Relaxed structures from a DFT study of the aqueous cleavage of the Si-N bond of Si(OH)2-NH in the ring Si(OH)2NH(SiH2NH) (a cluster model of silicon nitride) by OH⁻; 3 further explicit waters

They can include metastable forms and fragments. Learned potentials proposed many of the starting structures.

The reactants' complex (13 H, 2 N, 6 O and 2 Si atoms, charge -1, singlet), relaxed in B3LYP-D4 in a continuum of water:
23
pbc="F F F"
O -1.76 -1.993 0.946
Si -0.904 -1.077 -0.156
O -1.527 0.379 -0.127
N -0.673 -1.864 -1.697
Si 1.012 -2.145 -1.437
N 0.843 -1.285 0.075
O -1.57 1.684 2.146
O 1.963 1.329 -0.197
O 1.181 2.146 2.379
O -0.336 2.309 -1.428
H -1.486 -2.919 1.029
H -1.908 1.079 2.823
H -1.246 -1.886 -2.534
H 1.919 -1.509 -2.427
H 1.436 -3.562 -1.289
H 1.286 -1.551 0.953
H -1.585 1.151 1.287
H 1.629 0.399 -0.113
H 1.248 1.771 -0.712
H 1.502 1.882 1.487
H 0.21 1.987 2.34
H -0.829 1.55 -0.973
H -0.403 2.125 -2.376

The products' complex (13 H, 2 N, 6 O and 2 Si atoms, charge -1, singlet), relaxed in B3LYP-D4 in a continuum of water:
23
pbc="F F F"
O -2.122 -0.338 0
Si -1.146 0.974 -0.282
O -2.112 2.059 -1.106
N 0.104 0.405 -1.35
Si 0.412 -1.148 -2.009
N 0.983 -2.274 -0.799
O -0.592 1.687 1.026
O -0.668 -2.138 1.502
O 0.314 0.07 2.875
O 1.612 3.113 0.805
H 0.754 2.588 0.877
H -2.396 1.785 -1.99
H 0.814 1.103 -1.578
H -0.807 -1.788 -2.559
H 1.399 -0.948 -3.105
H 1.904 -2.072 -0.404
H 1.335 4.04 0.78
H -0.25 -1.441 2.062
H -0.052 -2.243 0.729
H 0.97 -3.258 -1.078
H -0.012 0.719 2.167
H 1.28 0.141 2.859
H -1.724 -1.035 0.578

An intermediate (13 H, 2 N, 6 O and 2 Si atoms, charge -1, singlet), relaxed in B3LYP-D4 in a continuum of water:
23
pbc="F F F"
O 0.51 2.611 -0.122
Si 0.083 0.969 -0.013
O 0.572 0.066 -1.374
N -0.677 0.192 1.371
Si 0.717 -0.106 2.323
N 1.674 0.499 1.024
O -3.323 -0.632 -0.789
O 3.032 -1.249 -0.497
O -1.145 -2.053 -1.914
O -1.488 1.307 -0.741
H 1.389 2.808 0.228
H 1.441 -0.363 -1.267
H -1.662 -0.024 1.487
H 0.935 -1.538 2.684
H 0.819 0.653 3.605
H 2.405 1.188 1.208
H -4.008 -0.369 -1.421
H 2.565 -0.65 0.183
H 2.765 -2.151 -0.262
H -0.511 -1.314 -1.755
H -1.99 -1.693 -1.571
H -2.676 0.131 -0.772
H -1.429 1.716 -1.615
